Relaxed structures from a DFT study of Cl on O's site in a stack of amorphous Al2O3 between Mo(110) electrodes

They can include metastable forms and reference structures, such as a clean host or a free molecule. Learned potentials proposed many of the starting structures, and made any amorphous part.

A periodic cell (Al66Mo80O99), relaxed in HSE06:
245
Lattice="10.3305 0 0 -0.961 10.8722 0 0.2817 -0.5914 27.2371" pbc="T T T"
Mo 8.686 4.141 0.021
Mo 3.161 8.115 0.031
Mo 0.545 8.946 0.028
Mo 8.297 9.489 0.018
Mo 1.245 0.687 0.057
Mo 8.923 1.4 0.068
Mo 3.596 2.738 0.095
Mo 6.066 4.922 0.093
Mo 0.778 6.082 0.063
Mo 8.503 6.812 0.067
Mo 5.47 10.543 0.088
Mo 7.02 8.599 2.121
Mo 7.765 0.474 2.196
Mo 5.08 1.145 2.197
Mo 2.472 1.779 2.17
Mo -0.153 2.475 2.182
Mo 7.508 3.139 2.195
Mo 4.874 3.856 2.165
Mo 2.254 4.497 2.183
Mo -0.358 5.139 2.176
Mo 7.282 5.894 2.18
Mo 4.628 6.565 2.197
Mo 2.001 7.182 2.174
Mo -0.644 7.882 2.207
Mo 4.368 9.299 2.153
Mo 1.756 9.928 2.159
Mo -0.881 10.619 2.222
Mo 3.924 0.108 4.391
Mo 1.295 0.743 4.42
Mo 8.961 1.446 4.419
Mo 6.325 2.14 4.395
Mo 3.673 2.81 4.421
Mo 1.049 3.453 4.373
Mo 8.73 4.165 4.404
Mo 6.08 4.845 4.407
Mo 3.449 5.507 4.392
Mo 0.809 6.19 4.394
Mo 8.485 6.889 4.363
Mo 5.832 7.581 4.391
Mo 3.198 8.257 4.408
Mo 0.584 8.907 4.405
Mo 8.238 9.611 4.42
Mo 5.602 10.288 4.39
Mo -0.352 5.152 6.544
Mo 7.794 0.456 6.641
Mo 5.153 1.095 6.614
Mo -0.121 2.477 6.616
Mo 7.576 3.177 6.62
Mo 2.274 4.54 6.633
Mo 7.28 5.853 6.585
Mo 4.676 6.592 6.59
Mo 2.019 7.216 6.63
Mo -0.603 7.903 6.603
Mo 7.035 8.618 6.601
Mo 4.403 9.271 6.616
Mo -0.86 10.633 6.602
Mo 2.505 1.806 6.655
Mo 4.916 3.822 6.668
Mo 1.772 9.926 6.653
Mo 8.561 6.838 8.579
Mo 9.178 1.451 8.737
Mo 3.395 5.415 8.72
Mo 5.795 7.532 8.694
Mo 0.546 8.972 8.735
Mo 3.914 0.088 8.777
Mo 3.737 2.766 8.792
Mo 0.996 3.605 8.842
Mo 8.839 4.212 8.803
Mo 6.004 4.902 8.827
Mo 3.22 8.115 8.796
Mo 1.383 0.704 8.864
Mo 6.29 2.087 8.877
Mo 0.704 6.271 8.899
Mo 8.275 9.599 8.912
Mo 5.665 10.378 8.855
O 7.234 3.699 9.907
O 9.859 3.053 10.245
O 2.712 4.038 10.243
O 1.371 7.679 10.342
O 4.447 7.715 10.672
Al 7.88 0.496 10.956
O 1.202 0.994 10.965
Al 8.363 7.718 10.965
O 3.085 10.629 11.003
Al 5.022 1.392 11.079
Al 4.498 9.477 11.06
Al -0.824 10.414 11.088
O 5.577 4.936 11.163
Al 5.42 6.576 11.571
Al 6.997 3.964 11.669
O 3.503 1.964 11.839
O 8.006 2.186 11.806
Al 2.585 0.357 11.893
Al 2.676 3.458 11.929
O 7.035 7.196 12.023
Al 0.864 8.031 12.021
Al 9.654 3.163 12.111
O 8.608 4.675 12.135
O 0.541 9.735 12.119
O 9.105 -0.128 12.262
O 9.589 7.318 12.318
O 5.9 1.041 12.704
O 1.052 3.517 12.659
O 4.156 9.336 12.875
O 6.363 3.526 13.337
Al 9.048 5.9 13.301
O 4.96 6.862 13.297
Al 7.377 2.04 13.477
O 3.327 4.088 13.5
O 1.914 7.628 13.457
Al 4.877 0.029 13.689
O 3.098 0.217 13.659
Al 6.67 7.363 13.759
Al 3.661 7.943 13.794
O 9.141 2.748 13.883
Al 7.958 10.35 13.963
O 0.226 5.537 14.122
O 7.052 8.927 14.237
Al 4.925 3.83 14.339
Al 1.628 4.327 14.281
O 7.748 6.164 14.52
O 7.772 0.739 14.611
O 0.218 -0.249 14.824
Al 1.144 6.807 14.94
Al 2.021 -0.117 14.996
O 5.359 -0.313 15.318
O 2.462 5.674 15.293
O 4.781 2.456 15.386
O 5.381 5.261 15.374
Al 9.481 3.093 15.54
O 3.926 7.909 15.569
O 0.879 3.538 15.771
O 1.865 9.501 15.924
Al 6.935 0.083 16.046
Al 3.994 6.161 15.992
O 2.187 1.261 16.096
O 7.98 3.805 16.147
Al 7.093 5.469 16.207
O 0.293 7.402 16.27
Al 10.009 -0.014 16.506
O 7.501 10.116 16.51
Al 3.895 1.627 16.596
Al 3.582 9.514 16.61
O 9.799 1.748 16.829
O 7.328 7.099 17.141
Al 1.508 2.554 17.168
O 6.784 1.322 17.3
Al 0.914 8.631 17.266
Al 7.071 3.046 17.548
Al 6.881 8.763 17.452
O 5.293 9.553 17.485
O -0.22 9.981 17.52
O 4.309 0.241 17.597
O 6.247 4.576 17.715
O 4.088 6.092 17.693
O 3.193 2.771 17.793
O 2.574 8.621 18.202
O 9.128 5.471 18.288
Al 8.777 7.143 18.541
Al 9.49 1.977 18.619
Al 5.806 0.325 18.68
O 0.837 2.477 18.901
O 8.219 3.081 18.903
Al 3.449 7.168 18.885
O 7.937 8.942 18.867
Al 5.254 5.301 18.998
O 0.066 8.042 19.037
O 9.58 0.441 19.334
Al -0.615 9.805 19.324
O 5.432 2.003 19.379
Al 3.871 2.782 19.439
Al 8.248 4.797 19.637
O 1.839 -0.08 19.712
O 2.217 6.317 19.738
O 5.081 7.038 19.688
Al 2.301 9.79 19.71
O 3.904 4.459 19.867
O 3.954 10.098 19.916
O 7.071 0.296 20.057
O 8.07 6.755 20.136
O 6.519 4.871 20.271
Al 7.513 10.116 20.314
Al 1.321 1.495 20.388
Al 0.986 7.253 20.619
O 2.992 1.969 20.77
Al 6.471 7.23 20.811
Al 6.357 1.804 21.008
O 1.874 8.749 21.049
O 9.108 9.821 21.125
O 9.271 4.667 21.176
O 6.414 8.962 21.18
Al 3.019 5.31 21.27
Al 4.901 9.904 21.403
O 7.839 2.382 21.611
O 5.3 3.114 21.709
O -0.367 7.502 21.747
O 0.374 2.004 21.856
Al 9.267 3.117 22.046
Al 5.991 4.721 22.035
Al 8.827 6.214 21.959
O 1.904 6.432 22.07
O 5.557 0.613 22.164
O 4.519 5.784 22.151
Al 3.777 2.558 22.295
O 7.062 6.381 22.289
O 2.64 3.914 22.484
O 4.074 8.808 22.518
Al 2.541 7.975 22.609
Al -0.488 9.093 22.627
O 1.279 -0.213 23.448
Al 0.518 1.372 23.613
O 8.315 8.838 23.629
O 9.211 3.483 23.778
O 8.918 6.134 23.805
O 1.151 8.427 23.762
O 4.197 2.049 23.936
O 5.96 4.555 23.856
Al 5.428 0.627 23.982
O 9.158 0.934 24.048
Al 4.659 5.926 23.97
Al 7.536 7.213 24.115
O 5.741 10.138 24.055
Al 2.173 4.028 24.217
O 5.779 7.298 24.214
O 3.285 7.216 24.251
Al 4.605 8.71 24.308
Al 7.455 10.227 24.303
O 1.363 2.532 24.642
O 1.055 5.359 24.621
O 3.277 10.201 24.676
O 6.557 1.894 24.764
Al 1.435 9.984 24.786
Al 8.317 2.352 24.918
Al 5.227 3.279 24.889
O 3.715 4.622 24.909
Al 9.616 4.898 24.869
Al 1.604 7.063 24.984
O 7.748 7.406 25.965
O 4.887 8.487 26.137
O 7.528 10.126 26.054
Mo 4.139 -0.416 27.124
Mo 1.264 2.766 27.08
Mo 3.724 4.931 27.122
Mo 6.528 1.627 27.184
Mo 6.066 6.997 27.2
